Relaxed structures from a DFT study of the Al-terminated θ-CuAl2(110) / 11.5 C atoms per nm² / Al2-terminated θ-CuAl2(110) junction

They can include metastable forms and reference structures, such as a clean host or a free molecule. Learned potentials proposed many of the starting structures, and made any amorphous part.

The stack (Al72C7Cu39), relaxed in r2SCAN under constraints:
118
Lattice="8.357 0 0 -4.0471 7.3117 0 0 0 40" pbc="T T F"
Al 3.536 1.273 6.5
Al -0.599 3.71 6.5
Al 3.624 6.147 6.5
Cu 1.425 0.054 7.27
Cu -0.642 1.273 7.27
Cu 5.647 2.492 7.27
Cu 3.58 3.71 7.27
Cu 1.512 4.929 7.27
Cu -0.555 6.147 7.27
Al 5.603 0.054 8.041
Al 1.469 2.492 8.041
Al -2.666 4.929 8.041
Al 0 0 9.392
Al 2.85 0.109 9.392
Al 4.222 2.437 9.392
Al -1.285 2.546 9.392
Al 0.088 4.874 9.392
Al 2.937 4.983 9.392
Al 5.603 0.054 10.744
Al 1.469 2.492 10.744
Al -2.666 4.929 10.744
Cu 1.404 0.046 11.511
Cu -0.638 1.277 11.504
Cu 5.668 2.514 11.492
Cu 3.589 3.74 11.508
Cu 1.509 4.933 11.483
Cu -0.582 6.122 11.508
Al 3.551 1.268 12.013
Al -0.606 3.719 12.264
Al 3.612 6.161 12.303
Al 0.713 1.245 13.645
Al 6.293 1.232 13.608
Al 2.147 3.717 13.566
Al 5.021 3.765 13.614
Al 0.853 6.23 13.57
Al -1.955 6.142 13.668
Al 3.507 1.293 14.588
Al -0.607 3.641 14.954
Al 3.73 6.173 15.025
Cu 1.548 5.045 15.643
Cu 5.568 2.406 15.709
Cu 1.494 2.518 15.655
Cu 3.563 3.729 15.708
Cu -0.643 1.303 15.846
Cu 1.458 0.076 15.915
Cu -2.613 4.881 15.963
Al -0.578 6.1 16.126
Al 5.69 0.06 16.462
Cu 3.494 1.446 16.944
Al 4.897 3.428 17.869
Al 1.373 1.974 18.045
Al 2.092 5.2 18.05
Al 7.027 1.314 18.229
Al -3.069 6.342 18.217
Al -0.785 4.436 18.434
Al -0.153 7.063 18.633
C 1.781 7.109 18.757
C 1.026 3.779 19.05
C 3.98 4.931 18.952
C 3.324 1.633 19.057
C 0.286 0.741 19.321
C 6.351 2.912 19.261
C -1.51 5.978 19.607
Al 2.904 3.411 19.758
Al 3.243 6.581 20.05
Al 5.083 1.503 20.205
Al -0.174 2.583 20.253
Al 5.521 4.496 20.299
Al 2.023 0.567 20.357
Cu 1.342 4.426 21.236
Al -0.723 5.771 21.565
Al 3.589 3.371 22.231
Cu 1.506 6.956 22.155
Al 7.679 0.912 22.336
Cu 3.535 0.86 22.456
Cu 1.452 2.113 22.489
Cu 3.587 5.823 22.532
Cu -0.607 3.393 22.589
Cu 5.679 4.586 22.7
Al 5.6 2.112 23.431
Al -2.56 6.981 23.366
Al 1.453 4.648 23.595
Al 0.018 2.112 24.722
Al 2.831 2.147 24.672
Al 4.206 4.542 24.719
Al -1.254 4.667 24.73
Al 0.118 7.024 24.662
Al 2.891 7.048 24.699
Al -2.672 7.047 26.049
Al 5.576 2.156 26.076
Al 1.459 4.602 26.199
Cu 3.478 0.946 26.809
Cu 1.411 2.165 26.809
Cu -0.657 3.384 26.809
Cu 5.633 4.602 26.809
Cu 3.566 5.821 26.809
Cu 1.498 7.039 26.809
Al 7.656 0.946 27.579
Al 3.522 3.384 27.579
Al -0.613 5.821 27.579
Al 2.053 0.892 28.931
Al 4.903 1.001 28.931
Al 6.275 3.329 28.931
Al 0.768 3.438 28.931
Al 2.141 5.766 28.931
Al 4.99 5.875 28.931
Al 7.656 0.946 30.282
Al 3.522 3.384 30.282
Al -0.613 5.821 30.282
Cu 3.478 0.946 31.053
Cu 1.411 2.165 31.053
Cu -0.657 3.384 31.053
Cu 5.633 4.602 31.053
Cu 3.566 5.821 31.053
Cu 1.498 7.039 31.053
Al 5.589 2.165 31.823
Al 1.454 4.602 31.823
Al -2.68 7.039 31.823

The stack (Al72C7Cu39), relaxed in r2SCAN under constraints:
118
Lattice="8.357 0 0 -4.0471 7.3117 0 0 0 40" pbc="T T F"
Al 3.536 1.273 6.5
Al -0.599 3.71 6.5
Al 3.624 6.147 6.5
Cu 1.425 0.054 7.27
Cu -0.642 1.273 7.27
Cu 5.647 2.492 7.27
Cu 3.58 3.71 7.27
Cu 1.512 4.929 7.27
Cu -0.555 6.147 7.27
Al 5.603 0.054 8.041
Al 1.469 2.492 8.041
Al -2.666 4.929 8.041
Al 0 0 9.392
Al 2.85 0.109 9.392
Al 4.222 2.437 9.392
Al -1.285 2.546 9.392
Al 0.088 4.874 9.392
Al 2.937 4.983 9.392
Al 5.603 0.054 10.744
Al 1.469 2.492 10.744
Al -2.666 4.929 10.744
Cu 1.423 0.055 11.494
Cu -0.663 1.238 11.503
Cu 5.619 2.47 11.496
Cu 3.575 3.713 11.521
Cu 1.533 4.952 11.514
Cu -0.538 6.183 11.496
Al -0.598 3.708 11.964
Al 3.523 1.29 12.292
Al 3.627 6.142 12.318
Al 6.312 1.226 13.633
Al 0.78 1.326 13.57
Al 4.95 3.692 13.623
Al -2.011 6.098 13.554
Al 0.859 6.164 13.643
Al 2.196 3.728 13.652
Al -0.612 3.693 14.483
Al 3.594 1.217 14.962
Al 3.521 6.188 15.03
Cu 1.403 0.057 15.697
Cu -0.6 6.08 15.672
Cu 5.673 2.486 15.773
Cu 5.586 0.057 15.889
Cu -0.635 1.303 15.858
Al 1.462 2.467 16
Cu 3.58 3.697 15.954
Al -2.678 4.934 15.986
Cu 1.492 4.937 15.991
Cu -0.609 3.746 16.798
Al 3.623 1.636 17.86
Al 0.534 0.448 18.054
Al 6.472 2.301 18.184
Al -1.037 5.705 18.203
Al 1.322 3.832 18.324
Al 4.19 4.503 18.276
Al 1.814 6.573 18.279
C 1.799 1.909 18.946
C -0.632 3.842 18.925
C 0.03 7.219 18.879
C -2.87 6.012 19.089
C 7.154 0.713 19.232
C 4.811 2.844 19.259
C 2.507 4.936 19.476
Al 2.429 0.236 19.982
Al 0.144 2.388 20.03
Al 5.134 1.008 20.143
Al -2.22 4.256 20.133
Al 3.816 6.307 20.203
Al 3.035 3 20.302
Cu 7.274 1.039 21.416
Al 1.453 5.009 21.423
Al 1.135 0.053 22.313
Cu 3.273 1.243 22.267
Cu -0.822 3.691 22.28
Al 5.402 2.477 22.371
Cu 1.228 2.584 22.371
Cu 5.447 4.888 22.524
Cu 1.289 7.295 22.531
Cu 3.373 6.144 22.654
Al -0.692 6.022 23.205
Al 3.231 3.759 23.295
Al 7.486 1.294 23.739
Al 1.93 1.302 24.607
Al 0.551 3.72 24.627
Al 4.679 1.243 24.673
Al 6.109 3.662 24.688
Al 1.932 6.051 24.687
Al 4.839 6.18 24.705
Al 3.319 3.671 25.986
Al -0.791 6.106 25.956
Al 7.468 1.242 26.255
Cu 5.356 0.019 26.768
Cu 3.288 1.238 26.768
Cu 1.221 2.457 26.768
Cu -0.847 3.675 26.768
Cu 5.443 4.894 26.768
Cu 3.376 6.112 26.768
Al 1.177 0.019 27.538
Al 5.399 2.457 27.538
Al 1.265 4.894 27.538
Al 6.78 0.074 28.889
Al -0.204 2.402 28.889
Al 2.646 2.511 28.889
Al 4.018 4.839 28.889
Al -1.489 4.948 28.889
Al -0.116 7.277 28.889
Al 1.177 0.019 30.241
Al 5.399 2.457 30.241
Al 1.265 4.894 30.241
Cu 5.356 0.019 31.011
Cu 3.288 1.238 31.011
Cu 1.221 2.457 31.011
Cu -0.847 3.675 31.011
Cu 5.443 4.894 31.011
Cu 3.376 6.112 31.011
Al 7.467 1.238 31.782
Al 3.332 3.675 31.782
Al -0.803 6.112 31.782

The stack (Al70C7Cu38), relaxed in r2SCAN under constraints:
115
Lattice="8.357 0 0 -4.0471 7.3117 0 0 0 40" pbc="T T F"
Al 3.536 1.273 6.5
Al -0.599 3.71 6.5
Al 3.624 6.147 6.5
Cu 1.425 0.054 7.27
Cu -0.642 1.273 7.27
Cu 5.647 2.492 7.27
Cu 3.58 3.71 7.27
Cu 1.512 4.929 7.27
Cu -0.555 6.147 7.27
Al 5.603 0.054 8.041
Al 1.469 2.492 8.041
Al -2.666 4.929 8.041
Al 0 0 9.392
Al 2.85 0.109 9.392
Al 4.222 2.437 9.392
Al -1.285 2.546 9.392
Al 0.088 4.874 9.392
Al 2.937 4.983 9.392
Al 5.603 0.054 10.744
Al 1.469 2.492 10.744
Al -2.666 4.929 10.744
Cu 1.437 0.063 11.487
Cu -0.655 1.271 11.49
Cu 5.642 2.497 11.473
Cu 3.566 3.697 11.481
Cu 1.504 4.916 11.515
Cu -0.536 6.154 11.488
Al 3.624 6.128 12.204
Al 3.554 1.282 12.273
Al -0.626 3.717 12.276
Al 0.767 1.421 13.513
Al -1.966 6.011 13.527
Al 6.238 1.248 13.59
Al 4.983 3.723 13.611
Al 2.232 3.754 13.661
Al 0.852 6.14 13.655
Al 3.593 6.129 14.899
Al 3.59 1.316 15.067
Al -0.623 3.741 15.109
Cu 1.415 0.047 15.418
Cu -0.638 1.256 15.603
Cu -0.603 6.163 15.712
Cu 1.489 2.47 15.809
Cu 3.637 3.782 15.791
Cu 5.624 0.055 15.872
Cu 5.691 2.564 15.857
Cu 1.467 4.908 15.937
Al -2.675 5.097 16.635
Al 3.149 5.463 17.746
Al 1.624 0.334 17.796
Al 6.853 1.392 17.906
Al 4.042 2.478 17.927
Al 1.061 3.578 18.127
Al 0.247 6.414 18.084
C 5.029 5.917 18.368
C 3.349 0.756 18.695
C 2.189 6.93 18.841
C 0.367 1.692 18.883
C 5.765 2.621 19.042
C 2.902 3.776 19.212
C 0.004 4.847 19.359
Al 4.989 4.35 19.563
Al 4.062 7.134 19.637
Al 5.015 0.95 19.894
Al 2.167 1.857 19.857
Al -0.855 3.099 19.879
Al 1.817 5.345 20.102
Al -0.723 5.684 21.072
Al 3.35 3.547 21.522
Cu 3.35 1.027 21.982
Al 7.53 1.085 21.973
Cu 5.52 4.664 22.043
Cu 3.483 5.982 22.032
Cu 1.294 7.092 22.127
Cu 1.336 2.283 22.261
Cu -0.79 3.451 22.338
Al -2.645 7.042 22.823
Al 5.351 2.282 22.958
Al 1.301 4.732 22.959
Al 4.116 4.712 24.236
Al 2.758 2.342 24.309
Al -1.441 4.781 24.288
Al -0.058 7.124 24.274
Al 2.737 7.12 24.279
Al -0.118 2.173 24.368
Al 5.454 2.274 25.649
Al 1.353 4.718 25.645
Al -2.779 7.137 25.59
Cu 3.362 1.055 26.384
Cu 1.295 2.274 26.384
Cu -0.773 3.492 26.384
Cu 5.517 4.711 26.384
Cu 3.45 5.93 26.384
Cu 1.382 7.148 26.384
Al 7.541 1.055 27.155
Al 3.406 3.492 27.155
Al -0.729 5.93 27.155
Al 1.937 1.001 28.506
Al 4.787 1.11 28.506
Al 6.16 3.438 28.506
Al 0.652 3.547 28.506
Al 2.025 5.875 28.506
Al 4.875 5.984 28.506
Al 7.541 1.055 29.858
Al 3.406 3.492 29.858
Al -0.729 5.93 29.858
Cu 3.362 1.055 30.628
Cu 1.295 2.274 30.628
Cu -0.773 3.492 30.628
Cu 5.517 4.711 30.628
Cu 3.45 5.93 30.628
Cu 1.382 7.148 30.628
Al 5.473 2.274 31.398
Al 1.339 4.711 31.398
Al -2.796 7.148 31.398

The stack (Al74C7Cu40), relaxed in r2SCAN under constraints:
121
Lattice="8.357 0 0 -4.0471 7.3117 0 0 0 40" pbc="T T F"
Al 3.536 1.273 6.5
Al -0.599 3.71 6.5
Al 3.624 6.147 6.5
Cu 1.425 0.054 7.27
Cu -0.642 1.273 7.27
Cu 5.647 2.492 7.27
Cu 3.58 3.71 7.27
Cu 1.512 4.929 7.27
Cu -0.555 6.147 7.27
Al 5.603 0.054 8.041
Al 1.469 2.492 8.041
Al -2.666 4.929 8.041
Al 0 0 9.392
Al 2.85 0.109 9.392
Al 4.222 2.437 9.392
Al -1.285 2.546 9.392
Al 0.088 4.874 9.392
Al 2.937 4.983 9.392
Al 5.603 0.054 10.744
Al 1.469 2.492 10.744
Al -2.666 4.929 10.744
Cu 1.427 0.041 11.525
Cu -0.646 1.261 11.511
Cu 5.644 2.487 11.52
Cu 3.589 3.713 11.509
Cu 1.522 4.934 11.497
Cu -0.546 6.159 11.528
Al -0.597 3.713 12.097
Al 3.534 1.273 12.218
Al 3.621 6.146 12.187
Al 6.344 1.231 13.644
Al 0.818 1.3 13.628
Al 2.207 3.647 13.622
Al 0.875 6.189 13.645
Al 5.023 3.75 13.653
Al -1.92 6.127 13.694
Al -0.504 3.695 14.67
Al 3.59 1.27 14.825
Al 3.673 6.146 14.786
Cu 1.516 4.888 15.692
Cu 1.517 0.106 15.815
Cu -0.53 1.287 15.819
Cu 5.771 2.508 15.779
Cu 3.618 3.665 15.842
Cu -0.482 6.191 16.11
Al 5.7 0.071 16.257
Al -2.657 4.954 16.251
Al 1.573 2.492 16.656
Cu -0.609 3.745 17.028
Cu 3.881 1.466 17.224
Cu 3.446 5.817 17.192
Al 0.498 0.29 18.187
Al 1.005 5.285 18.172
Al 6.106 2.277 18.341
Al 3.463 3.522 18.635
Al -1.676 4.95 18.895
Al 0.585 2.83 19.2
C 2.756 5.435 19.168
Al 3.058 0.866 19.389
C -0.765 1.418 19.564
C 5.263 3.582 19.743
C -2.368 6.722 19.685
C -0.101 4.53 20.123
Al 2.356 7.224 20.08
Al 4.519 5.393 20.249
C 2.222 2.513 20.454
C 4.576 0.432 20.673
Al 1.809 4.527 20.842
Al 0.606 0.643 20.978
Al -1.43 3.089 20.979
Al -0.686 6.183 21.109
Al 4.207 2.395 21.175
Cu 3.473 6.234 22.19
Al 5.386 0.198 22.583
Al 1.596 2.554 22.621
Al -2.706 5.127 22.952
Cu -0.666 1.387 23.155
Cu 5.673 2.652 23.258
Cu 1.496 5.047 23.333
Cu 3.58 3.862 23.38
Cu 1.39 0.237 23.46
Cu -0.611 6.262 23.56
Al -0.532 3.771 24.125
Al 3.54 1.438 24.213
Al 3.557 6.32 24.529
Al 6.29 1.429 25.468
Al 0.725 1.49 25.533
Al 2.143 3.818 25.525
Al 4.972 3.861 25.518
Al 0.869 6.373 25.538
Al -2.05 6.235 25.587
Al 3.506 1.457 26.889
Al -0.619 3.858 26.86
Al 3.6 6.311 27.093
Cu 1.396 0.221 27.649
Cu -0.671 1.439 27.649
Cu 5.619 2.658 27.649
Cu 3.551 3.876 27.649
Cu 1.484 5.095 27.649
Cu -0.583 6.314 27.649
Al 5.575 0.221 28.419
Al 1.44 2.658 28.419
Al -2.694 5.095 28.419
Al -0.028 0.166 29.77
Al 2.821 0.275 29.77
Al 4.194 2.603 29.77
Al -1.313 2.712 29.77
Al 0.059 5.041 29.77
Al 2.909 5.149 29.77
Al 5.575 0.221 31.122
Al 1.44 2.658 31.122
Al -2.694 5.095 31.122
Cu 1.396 0.221 31.892
Cu -0.671 1.439 31.892
Cu 5.619 2.658 31.892
Cu 3.551 3.876 31.892
Cu 1.484 5.095 31.892
Cu -0.583 6.314 31.892
Al 3.508 1.439 32.663
Al -0.627 3.876 32.663
Al 3.595 6.314 32.663

The stack (Al72C7Cu39), relaxed in r2SCAN under constraints:
118
Lattice="8.357 0 0 -4.0471 7.3117 0 0 0 40" pbc="T T F"
Al 3.536 1.273 6.5
Al -0.599 3.71 6.5
Al 3.624 6.147 6.5
Cu 1.425 0.054 7.27
Cu -0.642 1.273 7.27
Cu 5.647 2.492 7.27
Cu 3.58 3.71 7.27
Cu 1.512 4.929 7.27
Cu -0.555 6.147 7.27
Al 5.603 0.054 8.041
Al 1.469 2.492 8.041
Al -2.666 4.929 8.041
Al 0 0 9.392
Al 2.85 0.109 9.392
Al 4.222 2.437 9.392
Al -1.285 2.546 9.392
Al 0.088 4.874 9.392
Al 2.937 4.983 9.392
Al 5.603 0.054 10.744
Al 1.469 2.492 10.744
Al -2.666 4.929 10.744
Cu 1.409 0.028 11.48
Cu -0.64 1.259 11.49
Cu 5.66 2.503 11.499
Cu 3.586 3.738 11.472
Cu 1.515 4.938 11.507
Cu -0.562 6.125 11.515
Al 3.527 1.276 12.053
Al -0.607 3.707 12.287
Al 3.639 6.137 12.332
Al 6.304 1.233 13.576
Al 0.771 1.282 13.58
Al 2.137 3.648 13.559
Al 5.003 3.768 13.591
Al -1.953 6.096 13.639
Al 0.832 6.118 13.635
Al 3.549 1.246 14.615
Al -0.695 3.712 14.975
Al 3.672 6.121 15.097
Cu 3.553 3.656 15.604
Cu 1.492 0.047 15.699
Cu -0.647 1.285 15.709
Cu 5.593 2.446 15.748
Cu 5.601 0.057 15.791
Cu 1.493 4.922 15.759
Al 1.432 2.519 16.067
Cu -2.65 4.881 16.118
Al -0.511 6.161 16.275
Cu 3.344 1.313 17
Al 4.453 3.42 17.878
Al 6.679 0.856 17.995
Al -2.795 6.431 18.046
Al 1.784 4.89 18.239
Al -1.219 4.062 18.351
Al 1.535 1.861 18.719
C 0.096 0.491 19.083
C 5.944 2.538 19.064
Al 4.405 1.098 19.267
C 3.528 4.487 19.263
C 1.443 6.752 19.283
C 0.554 3.592 19.361
C -1.811 5.568 19.601
Al 3.324 6.332 19.865
Al -0.761 2.101 20.204
Al 0.084 5.51 20.235
C 2.761 1.508 20.283
Al 5.248 4.149 20.359
Al 2.387 3.462 20.616
Al -2.421 7.194 20.599
Cu 1.724 7.211 21.443
Al 3.677 1.291 22.042
Al 3.94 6.179 22.44
Cu 5.923 2.449 22.458
Al -0.282 3.714 22.456
Cu 3.935 3.72 22.744
Cu 1.815 4.909 22.717
Cu -0.357 1.313 22.751
Cu -0.26 6.164 22.769
Cu 1.702 0.048 23.037
Al -2.359 4.893 23.642
Al 1.811 2.506 23.655
Al 5.854 0.116 23.804
Al -1.039 2.539 24.924
Al 4.543 2.504 24.899
Al 0.396 4.898 24.936
Al 3.195 4.931 24.92
Al 0.219 0.007 24.988
Al 3.187 0.14 24.975
Al 1.753 2.514 26.306
Al -2.39 4.924 26.303
Al 5.889 0.062 26.415
Cu 1.705 0.063 27.047
Cu -0.362 1.282 27.047
Cu 5.928 2.5 27.047
Cu 3.86 3.719 27.047
Cu 1.793 4.937 27.047
Cu -0.274 6.156 27.047
Al 3.816 1.282 27.818
Al -0.318 3.719 27.818
Al 3.904 6.156 27.818
Al 6.57 1.227 29.169
Al 1.063 1.336 29.169
Al 2.435 3.664 29.169
Al 5.285 3.773 29.169
Al -1.699 6.102 29.169
Al 1.15 6.21 29.169
Al 3.816 1.282 30.521
Al -0.318 3.719 30.521
Al 3.904 6.156 30.521
Cu 1.705 0.063 31.291
Cu -0.362 1.282 31.291
Cu 5.928 2.5 31.291
Cu 3.86 3.719 31.291
Cu 1.793 4.937 31.291
Cu -0.274 6.156 31.291
Al 5.884 0.063 32.062
Al 1.749 2.5 32.062
Al -2.386 4.937 32.062

One of the parted halves (Al43C7Cu20), relaxed in r2SCAN with the first 27 atoms held:
70
Lattice="8.357 0 0 -4.0471 7.3117 0 0 0 40" pbc="T T F"
Cu 5.771 0.279 26.889
Cu 3.704 1.498 26.889
Cu 1.637 2.717 26.889
Cu -0.431 3.935 26.889
Cu -2.498 5.154 26.889
Cu 3.792 6.372 26.889
Al 1.593 0.279 27.66
Al 5.815 2.717 27.66
Al 1.68 5.154 27.66
Al 4.346 0.225 29.011
Al 7.196 0.334 29.011
Al 0.212 2.662 29.011
Al 3.061 2.771 29.011
Al 4.434 5.099 29.011
Al -1.073 5.208 29.011
Al 1.593 0.279 30.363
Al 5.815 2.717 30.363
Al 1.68 5.154 30.363
Cu 5.771 0.279 31.133
Cu 3.704 1.498 31.133
Cu 1.637 2.717 31.133
Cu -0.431 3.935 31.133
Cu -2.498 5.154 31.133
Cu 3.792 6.372 31.133
Al -0.475 1.498 31.903
Al 3.748 3.935 31.903
Al -0.387 6.372 31.903
Al -0.316 2.308 17.626
C 0.627 0.618 17.769
Al 4.898 0.693 17.753
Al -2.269 4.24 17.79
Al 3.786 6.411 17.844
Al 0.278 5.347 17.911
Al -1.619 7.167 17.871
C 6.136 2.23 18.204
C 1.934 6.524 18.54
C 4.316 4.689 18.56
C 0.872 3.575 18.661
C 3.379 1.218 19.049
Al 4.471 2.812 19.276
Al 2.42 4.688 19.272
C -1.246 5.61 19.291
Al 1.489 1.783 19.356
Al 6.672 0.81 19.654
Al -0.322 4.037 20.235
Al 5.364 5.403 20.231
Al -0.281 7.116 20.432
Cu -0.25 1.673 21.296
Cu 3.697 3.919 21.375
Al 5.847 2.779 21.857
Al 1.651 5.151 21.968
Al 1.577 0.304 22.158
Cu 5.779 0.317 22.28
Cu 3.784 6.364 22.493
Cu 3.729 1.539 22.614
Cu 1.653 2.729 22.684
Cu -0.433 3.928 22.691
Cu -2.535 5.148 22.716
Al -0.354 6.398 23.387
Al -0.533 1.473 23.651
Al 3.722 3.943 23.727
Al 5.115 1.487 24.727
Al 2.377 6.375 24.699
Al 2.294 1.452 24.786
Al -1.871 3.852 24.787
Al 0.994 4.018 24.785
Al -3.182 6.417 24.777
Al -0.372 6.38 26.093
Al -0.477 1.49 26.235
Al 3.746 3.938 26.3

One of the parted halves (Al30Cu19), relaxed in r2SCAN with the first 21 atoms held:
49
Lattice="8.357 0 0 -4.0471 7.3117 0 0 0 40" pbc="T T F"
Al 3.536 1.273 6.5
Al -0.599 3.71 6.5
Al 3.624 6.147 6.5
Cu 1.425 0.054 7.27
Cu -0.642 1.273 7.27
Cu 5.647 2.492 7.27
Cu 3.58 3.71 7.27
Cu 1.512 4.929 7.27
Cu -0.555 6.147 7.27
Al 5.603 0.054 8.041
Al 1.469 2.492 8.041
Al -2.666 4.929 8.041
Al 0 0 9.392
Al 2.85 0.109 9.392
Al 4.222 2.437 9.392
Al -1.285 2.546 9.392
Al 0.088 4.874 9.392
Al 2.937 4.983 9.392
Al 5.603 0.054 10.744
Al 1.469 2.492 10.744
Al -2.666 4.929 10.744
Cu 1.419 0.048 11.496
Cu -0.652 1.247 11.477
Cu 5.631 2.478 11.486
Cu 3.581 3.713 11.49
Cu 1.533 4.948 11.495
Cu -0.547 6.17 11.51
Al -0.595 3.705 12.071
Al 3.528 1.285 12.291
Al 3.627 6.147 12.343
Al 0.762 1.315 13.584
Al 6.317 1.262 13.602
Al 2.176 3.645 13.594
Al 4.973 3.698 13.605
Al -1.997 6.111 13.601
Al 0.886 6.169 13.609
Al -0.598 3.679 14.627
Al 3.533 1.207 15.067
Al 3.631 6.117 15.225
Cu 1.425 0.059 15.701
Cu 5.609 0.053 15.713
Cu -0.634 1.346 15.733
Cu 3.58 3.636 15.7
Cu -0.559 6.093 15.716
Cu -2.627 4.867 15.781
Cu 1.471 4.857 15.757
Al 5.662 2.476 16.239
Al 1.461 2.472 16.258
Al -0.58 4.026 17.204

One of the parted halves (Al42C7Cu20), relaxed in r2SCAN with the first 27 atoms held:
69
Lattice="8.357 0 0 -4.0471 7.3117 0 0 0 40" pbc="T T F"
Cu 5.771 0.279 26.889
Cu 3.704 1.498 26.889
Cu 1.637 2.717 26.889
Cu -0.431 3.935 26.889
Cu -2.498 5.154 26.889
Cu 3.792 6.372 26.889
Al 1.593 0.279 27.66
Al 5.815 2.717 27.66
Al 1.68 5.154 27.66
Al 4.346 0.225 29.011
Al 7.196 0.334 29.011
Al 0.212 2.662 29.011
Al 3.061 2.771 29.011
Al 4.434 5.099 29.011
Al -1.073 5.208 29.011
Al 1.593 0.279 30.363
Al 5.815 2.717 30.363
Al 1.68 5.154 30.363
Cu 5.771 0.279 31.133
Cu 3.704 1.498 31.133
Cu 1.637 2.717 31.133
Cu -0.431 3.935 31.133
Cu -2.498 5.154 31.133
Cu 3.792 6.372 31.133
Al -0.475 1.498 31.903
Al 3.748 3.935 31.903
Al -0.387 6.372 31.903
C 0.713 0.614 17.285
Al -2.164 4.602 17.831
Al 5.489 1.038 17.917
C 6.425 2.703 17.924
Al 3.85 6.607 17.874
Al -0.006 2.231 17.993
Al 2.334 0.222 18.139
C 4.348 4.863 18.526
C 2.099 6.765 18.821
C 3.751 1.339 18.894
Al 4.735 3.048 19.147
C -1.241 5.817 19.128
C 1.06 3.344 19.187
Al 2.407 4.803 19.193
Al 0.328 6.974 19.845
Al -0.296 4.401 20.145
Al 2.434 2.241 20.164
Al -3.003 5.675 20.171
Al 7.055 0.224 20.512
Cu 0.082 2.132 20.939
Cu 3.826 3.938 21.353
Al 5.989 2.697 21.732
Al 1.668 5.209 21.96
Al 1.561 0.342 22.063
Cu 5.742 0.291 22.602
Cu 3.754 1.547 22.563
Cu -2.488 5.141 22.604
Cu 3.789 6.301 22.594
Cu 1.739 2.781 22.727
Cu -0.382 3.966 22.651
Al -0.472 1.499 23.446
Al -0.412 6.413 23.402
Al 3.824 3.93 23.737
Al 2.304 1.449 24.78
Al 5.159 1.55 24.762
Al -1.821 3.895 24.755
Al 1.006 4.015 24.797
Al 2.37 6.347 24.756
Al -3.158 6.417 24.76
Al -0.467 1.494 26.111
Al -0.391 6.376 26.101
Al 3.745 3.941 26.32

One of the parted halves (Al41C7Cu19), relaxed in r2SCAN with the first 21 atoms held:
67
Lattice="8.357 0 0 -4.0471 7.3117 0 0 0 40" pbc="T T F"
Al 3.536 1.273 6.5
Al -0.599 3.71 6.5
Al 3.624 6.147 6.5
Cu 1.425 0.054 7.27
Cu -0.642 1.273 7.27
Cu 5.647 2.492 7.27
Cu 3.58 3.71 7.27
Cu 1.512 4.929 7.27
Cu -0.555 6.147 7.27
Al 5.603 0.054 8.041
Al 1.469 2.492 8.041
Al -2.666 4.929 8.041
Al 0 0 9.392
Al 2.85 0.109 9.392
Al 4.222 2.437 9.392
Al -1.285 2.546 9.392
Al 0.088 4.874 9.392
Al 2.937 4.983 9.392
Al 5.603 0.054 10.744
Al 1.469 2.492 10.744
Al -2.666 4.929 10.744
Cu 1.425 0.028 11.477
Cu -0.666 1.229 11.499
Cu 5.615 2.474 11.548
Cu 3.577 3.724 11.473
Cu 1.538 4.983 11.507
Cu -0.543 6.17 11.55
Al -0.586 3.689 11.946
Al 3.491 1.295 12.284
Al 3.638 6.151 12.308
Al 0.806 1.384 13.52
Al 2.167 3.67 13.581
Al 4.953 3.767 13.597
Al 6.376 1.318 13.654
Al -2.04 6.244 13.666
Al 0.874 6.235 13.692
Al -0.67 4.024 14.481
Al 3.49 1.183 14.955
Al 3.541 6.015 15.01
Cu -0.43 1.917 15.607
Cu 3.543 3.552 15.672
Cu 1.193 0.131 15.759
Cu 1.419 4.749 15.8
Cu -2.71 4.9 15.809
Cu 5.698 0.07 15.854
Cu -0.584 6.201 15.925
Al 5.638 2.486 16.141
Al 1.757 2.247 16.834
Al -0.557 4.009 17.19
Al 7.472 0.587 17.507
Al -2.3 6.272 17.741
Al 1.071 6.188 17.998
Al 3.721 3.692 18.058
C 2.321 2.214 18.787
C 2.784 5.287 19.042
C -0.284 4.243 19.166
C 7.553 1.138 19.412
Al 1.527 3.847 19.408
Al 1.057 0.94 19.495
Al -1.563 2.861 19.51
Al 4.001 1.629 19.615
C 4.959 3.256 19.635
C -2.519 6.433 19.699
C 0.585 7.183 19.785
Al 4.549 5.078 19.929
Al -0.752 5.898 19.981
Al 2.443 7.002 19.956

One of the parted halves (Al31Cu20), relaxed in r2SCAN with the first 27 atoms held:
51
Lattice="8.357 0 0 -4.0471 7.3117 0 0 0 40" pbc="T T F"
Cu 5.771 0.279 26.889
Cu 3.704 1.498 26.889
Cu 1.637 2.717 26.889
Cu -0.431 3.935 26.889
Cu -2.498 5.154 26.889
Cu 3.792 6.372 26.889
Al 1.593 0.279 27.66
Al 5.815 2.717 27.66
Al 1.68 5.154 27.66
Al 4.346 0.225 29.011
Al 7.196 0.334 29.011
Al 0.212 2.662 29.011
Al 3.061 2.771 29.011
Al 4.434 5.099 29.011
Al -1.073 5.208 29.011
Al 1.593 0.279 30.363
Al 5.815 2.717 30.363
Al 1.68 5.154 30.363
Cu 5.771 0.279 31.133
Cu 3.704 1.498 31.133
Cu 1.637 2.717 31.133
Cu -0.431 3.935 31.133
Cu -2.498 5.154 31.133
Cu 3.792 6.372 31.133
Al -0.475 1.498 31.903
Al 3.748 3.935 31.903
Al -0.387 6.372 31.903
Al 1.653 2.704 20.481
Cu -0.386 1.562 21.309
Cu 3.668 3.876 21.311
Al 5.816 2.714 21.913
Al 1.578 0.29 22.019
Al 1.695 5.136 22.021
Cu 3.791 6.369 22.535
Cu 5.803 0.318 22.586
Cu 3.692 1.552 22.57
Cu -0.421 3.878 22.574
Cu -2.531 5.109 22.587
Cu 1.634 2.715 22.941
Al -0.387 6.37 23.195
Al -0.496 1.461 23.665
Al 3.768 3.965 23.668
Al 5.099 1.532 24.738
Al -1.828 3.898 24.741
Al -3.167 6.36 24.737
Al 2.393 6.382 24.738
Al 2.294 1.386 24.836
Al 0.978 4.046 24.836
Al -0.387 6.372 26.022
Al -0.483 1.499 26.265
Al 3.756 3.935 26.266
